Relaxed structures: P63/mmc Ru(0001) on I4/mmm Mn2Au(110)

3 cells of Ru(0001) on 1 of Mn2Au(110), with [01-10] along [1-10]; the film is strained by +4.4% and +0.0% in the plane and −0.9% along its normal. The learned potential PET-MAD placed the film on the substrate, for up to three pairs of terminations. DFT then relaxed up to 6 Å on each side of the interface, with the rest of the substrate held and the rest of the film rigid, and the same atoms of each slab alone.

The interface (5 Au, 10 Mn and 18 Ru atoms), relaxed in r2SCAN+rVV10:
33
Lattice="4.6756 0 0 -2.3378 4.2267 0 0 0 35.84" pbc="T T F"
Au 0 0 6.965
Mn 2.338 1.426 6.965
Mn 0 2.801 6.965
Au 2.338 0 9.303
Mn 0 1.426 9.303
Mn 2.338 2.801 9.303
Au 0 0 11.64
Mn 2.338 1.426 11.64
Mn 0 2.801 11.64
Mn 0.028 1.433 13.949
Mn 2.364 2.786 13.948
Au 0.032 4.223 13.991
Au -2.316 4.221 16.21
Mn 2.351 1.424 16.33
Mn 0.013 2.793 16.33
Ru -0.702 1.401 18.497
Ru 1.635 2.815 18.499
Ru -0.719 4.222 18.499
Ru 2.378 1.411 20.537
Ru 0.042 2.821 20.538
Ru 0.038 0.003 20.563
Ru 1.617 0.004 22.641
Ru -0.724 1.413 22.645
Ru 1.614 2.82 22.642
Ru 0.041 0.009 24.755
Ru 2.378 1.418 24.755
Ru 0.041 2.826 24.755
Ru 1.616 0.009 26.885
Ru -0.722 1.418 26.885
Ru 1.616 2.827 26.885
Ru 0.033 0.01 28.914
Ru 2.37 1.419 28.914
Ru 0.033 2.828 28.914

The slab of I4/mmm Mn2Au(110) alone (5 Au and 10 Mn atoms), relaxed in r2SCAN+rVV10:
15
Lattice="4.6756 0 0 -2.3378 4.2267 0 0 0 22.4" pbc="T T F"
Au 0 0 6.524
Mn 2.338 1.426 6.524
Mn 0 2.801 6.524
Au 2.338 0 8.862
Mn 0 1.426 8.862
Mn 2.338 2.801 8.862
Au 0 0 11.2
Mn 2.338 1.426 11.2
Mn 0 2.801 11.2
Au 2.338 0 13.526
Mn 0 1.429 13.545
Mn 2.338 2.797 13.545
Au 0 0 15.861
Mn 2.338 1.423 15.878
Mn 0 2.804 15.879

The strained slab of P63/mmc Ru(0001) alone (18 Ru atoms), relaxed in r2SCAN+rVV10:
18
Lattice="4.6756 0 0 -2.3378 4.2267 0 0 0 24" pbc="T T F"
Ru -0.69 1.398 6.822
Ru 1.648 2.807 6.822
Ru -0.69 4.216 6.822
Ru 2.404 1.404 8.83
Ru 0.067 2.813 8.83
Ru -2.271 4.222 8.83
Ru -0.699 1.4 10.935
Ru 1.639 2.809 10.935
Ru -0.699 4.218 10.935
Ru 2.4 1.407 13.046
Ru 0.063 2.816 13.046
Ru -2.275 4.225 13.046
Ru -0.7 1.408 15.176
Ru 1.637 2.817 15.176
Ru -0.7 4.225 15.176
Ru 2.392 1.408 17.205
Ru 0.055 2.817 17.205
Ru -2.283 4.226 17.205
